Relaxed structures from a DFT study of these cases:
- GeH4 adsorbed on Si0.5Ge0.5(100)-(2×1), with one H on each dimer atom
- the reaction Ge-H* + GeH4 → Ge-GeH3* + H2 on Si0.5Ge0.5(100)-(2×1), with one H on each dimer atom
- the reaction GeH4 → GeH3* + H* (opening one of the surface's Si-Ge bonds) on Si0.5Ge0.5(100)-(2×1), with one H on each dimer atom
- the reaction Si-H* + GeH4 → Si-GeH3* + H2 on Si0.5Ge0.5(100)-(2×1), with one H on each dimer atom

They can include metastable forms and reference structures, such as a clean host or a free molecule. Learned potentials proposed many of the starting structures, and made any amorphous part.

A slab (Ge29H28Si28), relaxed in r2SCAN+rVV10 with the first 32 atoms held:
85
Lattice="11.0667 0 0 0 11.0667 0 0 0 27.5" pbc="T T F"
H 3.598 0.842 6.015
H 9.121 0.841 6.005
H 4.704 1.916 6.021
H 10.257 1.954 6.036
H 0.807 3.582 6.037
H 6.372 3.599 6.017
H 1.93 4.685 6.029
H 7.483 4.721 6.046
H 9.133 6.326 6.044
H 3.584 6.371 6
H 4.724 7.489 6.036
H 10.237 7.505 6.044
H 0.831 9.102 6.049
H 6.342 9.119 6.042
H 1.928 10.234 6.017
H 7.467 10.225 6.018
Ge 2.767 0 6.959
Ge 8.3 0 6.959
Si 0 2.767 6.959
Ge 5.533 2.767 6.959
Ge 2.767 5.533 6.959
Si 8.3 5.533 6.959
Si 0 8.3 6.959
Si 5.533 8.3 6.959
Si 1.383 1.383 8.343
Ge 6.917 1.383 8.343
Si 4.15 4.15 8.343
Ge 9.683 4.15 8.343
Si 1.383 6.917 8.343
Si 6.917 6.917 8.343
Ge 4.15 9.683 8.343
Ge 9.683 9.683 8.343
Si 2.724 2.808 9.674
Si 0.049 5.513 9.702
Ge 5.533 5.533 9.72
Ge 2.752 8.277 9.741
Si 8.26 8.303 9.688
Si 5.55 11.048 9.714
Ge 11.063 0.046 9.761
Ge 8.332 2.739 9.786
Ge 4.119 1.385 10.983
Ge 9.665 6.901 10.986
Si 1.365 4.126 11.133
Si 6.934 4.161 11.059
Si 1.394 9.7 11.056
Si 9.713 1.398 11.231
Ge 4.165 6.922 11.219
Ge 6.91 9.669 11.169
Ge 5.536 2.774 12.365
Si 8.282 5.542 12.354
Ge 11.051 8.326 12.365
Si 2.77 11.057 12.351
Si 0.034 2.762 12.58
Ge 2.729 5.492 12.608
Si 5.541 8.309 12.637
Ge 8.343 11.059 12.645
Si 1.46 1.286 13.818
Si 6.992 6.841 13.837
Si 4.086 9.777 13.832
Ge 6.829 1.44 13.939
Ge 4.223 4.078 13.942
Ge 9.631 4.237 13.851
Ge 1.288 6.984 13.922
Si 9.785 9.606 13.924
Si 4.99 0.458 15.112
Ge 3.256 2.181 15.143
Si 6.058 5.087 15.105
Si 10.527 6.048 15.131
Ge 8.799 7.775 15.121
Ge 2.276 8.871 15.116
Si 0.525 10.585 15.069
Ge 7.767 3.336 15.16
H 8.397 0.103 16.431
H 5.33 0.04 16.503
H 5.716 5.498 16.499
H 10.866 5.651 16.529
H 0.211 10.997 16.468
H 2.828 2.522 16.58
H 8.162 3.024 16.612
H 8.362 8.129 16.551
H 2.672 8.533 16.562
Ge 8.61 0.216 17.937
H 9.582 1.349 18.226
H 9.186 9.976 18.46
H 7.276 0.497 18.614
